Relaxed point defects in BaSrScAlPo5 (Cmc21)

Each is one defect in a periodic cell, named by the atoms that it adds and removes. Nearby atoms may have rearranged, and its site needn't be the most stable one. Unless it was free, the lattice is the bulk crystal's, which may come from another functional.

One interstitial H atom (Al6Ba6HPo30Sc6Sr6, charge +1), loosely relaxed in r2SCAN:
55
Lattice="-6.7151 -10.2644 0 6.7151 -10.2644 0 0 0 14.2552" pbc="T T T"
Ba -0.004 -18.037 0.043
Ba -2.247 -7.785 0.026
Ba 2.246 -7.784 0.027
Po -0.002 -14.445 0.238
Po -2.226 -4.209 0.256
Po 2.227 -4.207 0.25
Po -2.242 -11.256 2.053
Po 2.251 -11.258 2.053
Po 0.004 -1.001 2.053
Sc -2.243 -14.44 2.255
Sc 2.24 -14.441 2.257
Sc 0.003 -4.188 2.266
Po -4.471 -7.101 2.659
Po -0.002 -7.116 2.67
Po 4.464 -7.1 2.662
Al 0.002 -11.545 3.649
Al -4.485 -11.552 3.663
Al 4.488 -11.553 3.664
Po -0.001 -14.182 4.411
Po -2.237 -3.932 4.42
Po 2.241 -3.929 4.421
Sr -0.001 -17.912 5.131
Sr -2.249 -7.64 5.181
Sr 2.247 -7.639 5.182
Po -4.489 -10.149 5.932
Po -0.001 -10.135 5.916
Po 4.492 -10.149 5.932
Ba -2.271 -12.706 7.056
Ba 2.279 -12.717 7.055
Ba 0.004 -2.521 7.136
Po -2.189 -16.351 7.399
Po 2.189 -16.345 7.401
Po 0.003 -6.107 7.399
Po 0 -19.748 9.212
Po -2.231 -9.256 9.172
Po 2.224 -9.278 9.171
Sc 0.006 -16.817 9.348
Sc -2.24 -6.078 9.393
Sc 2.248 -6.083 9.394
H -0.247 -14.678 9.678
Po -4.412 -13.426 9.792
Po 4.428 -13.421 9.79
Po 0.007 -12.907 9.87
Al -4.446 -9.015 10.805
Al 4.44 -9.025 10.803
Al -0.004 -8.926 10.794
Po -2.185 -16.637 11.519
Po 2.18 -16.623 11.516
Po 0.003 -6.313 11.568
Sr 0.003 -2.644 12.281
Sr -2.296 -12.819 12.46
Sr 2.305 -12.844 12.461
Po -4.517 -10.365 13.093
Po 4.506 -10.372 13.093
Po 0.002 -10.349 13.054

One interstitial H atom (Al6Ba6HPo30Sc6Sr6, charge -1), loosely relaxed in r2SCAN:
55
Lattice="-6.7151 -10.2644 0 6.7151 -10.2644 0 0 0 14.2552" pbc="T T T"
Ba -2.229 -7.831 0.049
Ba 2.219 -7.826 0.049
Po -0.002 -14.378 0.22
Po -2.24 -4.171 0.233
Po 2.236 -4.172 0.234
Po 2.247 -11.251 2.039
Po -2.242 -11.248 2.04
Po 0.003 -0.995 2.04
Sc -2.229 -14.451 2.234
Sc 2.226 -14.452 2.232
Sc -0.001 -4.166 2.245
Po -4.536 -7.111 2.63
Po 4.528 -7.109 2.63
Po -0.004 -7.093 2.695
Al -4.477 -11.548 3.646
Al 4.477 -11.548 3.646
Al 0.001 -11.525 3.656
Po -0.001 -14.161 4.405
Po -2.261 -3.919 4.4
Po 2.26 -3.918 4.403
Sr -2.288 -7.609 5.204
Sr 2.284 -7.606 5.202
Sr -0.002 -17.859 5.268
Po -4.468 -10.148 5.915
Po 0.003 -10.124 5.92
Po 4.466 -10.148 5.914
Ba 0.002 -2.47 7.083
Ba 2.2 -12.752 7.191
Ba -2.2 -12.749 7.191
Po -0.001 -6.06 7.297
Po -2.209 -16.357 7.453
Po 2.209 -16.359 7.458
Po -0.008 -19.626 9.076
Po -2.234 -9.276 9.184
Po 2.227 -9.281 9.182
Sc -2.195 -6.081 9.315
Sc 2.197 -6.083 9.311
Po -4.509 -13.386 9.746
Po 4.514 -13.385 9.748
Po 0.002 -13.582 9.847
Sc -0.002 -16.679 9.862
Al -0.005 -8.953 10.778
Al -4.54 -8.898 10.762
Al 4.523 -8.898 10.762
H 0.01 -17.813 11.35
Po 0.001 -6.328 11.534
Po -2.555 -16.566 11.601
Po 2.551 -16.571 11.604
Sr -2.242 -12.847 12.243
Sr 2.241 -12.844 12.246
Sr 0.002 -2.614 12.283
Po -4.505 -10.353 13.008
Po -0.008 -10.373 13.046
Po 4.5 -10.357 13.007
Ba -0.002 -17.925 14.068

One interstitial H atom (Al6Ba6HPo30Sc6Sr6, atomic moments summing to 0.5 μB), loosely relaxed in r2SCAN:
55
Lattice="-6.7151 -10.2644 0 6.7151 -10.2644 0 0 0 14.2552" pbc="T T T"
Po -0.002 -14.432 0.23
Po -2.222 -4.191 0.247
Po 2.226 -4.183 0.242
Po 2.254 -11.251 2.046
Po -2.243 -11.249 2.046
Po 0.005 -0.996 2.053
Sc -2.242 -14.435 2.252
Sc 2.243 -14.435 2.254
Sc 0.003 -4.186 2.262
Po -4.471 -7.1 2.656
Po -0.001 -7.116 2.664
Po 4.466 -7.1 2.658
Al 0.003 -11.54 3.645
Al 4.488 -11.552 3.664
Al -4.483 -11.549 3.663
Po 0.001 -14.173 4.409
Po -2.234 -3.928 4.418
Po 2.242 -3.924 4.418
Sr -0.001 -17.883 5.165
Sr -2.246 -7.612 5.216
Sr 2.243 -7.613 5.215
Po -4.489 -10.145 5.929
Po 0.002 -10.141 5.916
Po 4.493 -10.146 5.929
Ba -2.265 -12.724 7.075
Ba 2.273 -12.734 7.072
Ba 0.005 -2.539 7.17
Po -2.19 -16.334 7.373
Po 2.183 -16.33 7.377
Po 0.002 -6.092 7.387
Po 0.003 -19.788 9.25
Po -2.234 -9.292 9.201
Po 2.229 -9.319 9.202
Sc 0.001 -16.854 9.368
Sc -2.26 -6.132 9.4
Sc 2.264 -6.139 9.4
H -0.268 -14.689 9.691
Po -4.404 -13.444 9.796
Po 4.423 -13.437 9.791
Po 0 -12.909 9.853
Al -4.451 -8.99 10.797
Al 4.45 -9 10.795
Al -0.002 -8.934 10.788
Po -2.191 -16.633 11.559
Po 2.182 -16.618 11.555
Po 0.001 -6.33 11.575
Sr 0.002 -2.634 12.248
Sr -2.293 -12.806 12.439
Sr 2.307 -12.837 12.437
Po -4.514 -10.359 13.084
Po 4.503 -10.363 13.085
Po 0.009 -10.34 13.065
Ba -0.007 -18.022 14.25
Ba -2.24 -7.772 14.234
Ba 2.243 -7.781 14.233
